Relaxed crystal structures

Li3DyAs2 (P-3m1), relaxed in r2SCAN:
{"group": "P-3m1", "cell": {"a": 4.215, "c": 6.769}, "sites": [["Li", "1a", 0, 0, 0], ["Li", "2d", "1/3", "2/3", 0.147], ["Dy", "1b", 0, 0, 0.5], ["As", "2d", "1/3", "2/3", 0.7506]]}

Li3AcAs2 (P-3m1), relaxed in r2SCAN:
{"group": "P-3m1", "cell": {"a": 4.429, "c": 7.261}, "sites": [["Li", "1a", 0, 0, 0], ["Li", "2d", "1/3", "2/3", 0.1332], ["Ac", "1b", 0, 0, 0.5], ["As", "2d", "1/3", "2/3", 0.7677]]}

K3ScAs2 (Ibam), relaxed in r2SCAN:
{"group": "Ibam", "cell": {"a": 7.928, "b": 14.892, "c": 6.9}, "sites": [["K", "4b", 0.5, 0, 0.25], ["K", "8j", 0.2969, 0.3113, 0], ["Sc", "4a", 0, 0, 0.25], ["As", "8j", 0.187, 0.095, 0]]}

Rb3ScAs2 (Ibam), relaxed in r2SCAN:
{"group": "Ibam", "cell": {"a": 8.28, "b": 15.357, "c": 7.024}, "sites": [["Rb", "4b", 0.5, 0, 0.25], ["Rb", "8j", 0.2912, 0.3134, 0], ["Sc", "4a", 0, 0, 0.25], ["As", "8j", 0.179, 0.0912, 0]]}

Cs3ScAs2 (Ibam), relaxed in r2SCAN:
{"group": "Ibam", "cell": {"a": 8.625, "b": 15.907, "c": 7.164}, "sites": [["Cs", "4b", 0.5, 0, 0.25], ["Cs", "8j", 0.2816, 0.3166, 0], ["Sc", "4a", 0, 0, 0.25], ["As", "8j", 0.1708, 0.0871, 0]]}

Cs3LuAs2 (Ibam), relaxed in r2SCAN:
{"group": "Ibam", "cell": {"a": 8.658, "b": 16.125, "c": 7.304}, "sites": [["Cs", "4b", 0.5, 0, 0.25], ["Cs", "8j", 0.2796, 0.3144, 0], ["Lu", "4a", 0, 0, 0.25], ["As", "8j", 0.176, 0.0906, 0]]}

Cs3YAs2 (Ibam), relaxed in r2SCAN:
{"group": "Ibam", "cell": {"a": 8.685, "b": 16.185, "c": 7.472}, "sites": [["Cs", "4b", 0.5, 0, 0.25], ["Cs", "8j", 0.2788, 0.3131, 0], ["Y", "4a", 0, 0, 0.25], ["As", "8j", 0.1788, 0.092, 0]]}

Cs3ErAs2 (Ibam), relaxed in r2SCAN:
{"group": "Ibam", "cell": {"a": 8.673, "b": 16.141, "c": 7.385}, "sites": [["Cs", "4b", 0.5, 0, 0.25], ["Cs", "8j", 0.2793, 0.3139, 0], ["Er", "4a", 0, 0, 0.25], ["As", "8j", 0.1773, 0.0913, 0]]}

Cs3ErAs2 (Pccm), relaxed in r2SCAN:
{"group": "Pccm", "cell": {"a": 8.66, "b": 8.15, "c": 7.382}, "sites": [["Cs", "2f", 0.5, 0, 0.25], ["Cs", "4q", 0.7793, 0.3708, 0], ["Er", "2e", 0, 0, 0.25], ["As", "4q", 0.177, 0.1811, 0]]}

Cs3ErAs2 (Ia-3), relaxed in r2SCAN:
{"group": "Ia-3", "cell": {"a": 15.497}, "sites": [["Cs", "48e", 0.1745, 0.3723, 0.0926], ["Er", "16c", 0.1042, 0.1042, 0.1042], ["As", "8a", 0, 0, 0], ["As", "24d", 0.1601, 0, 0.25]]}
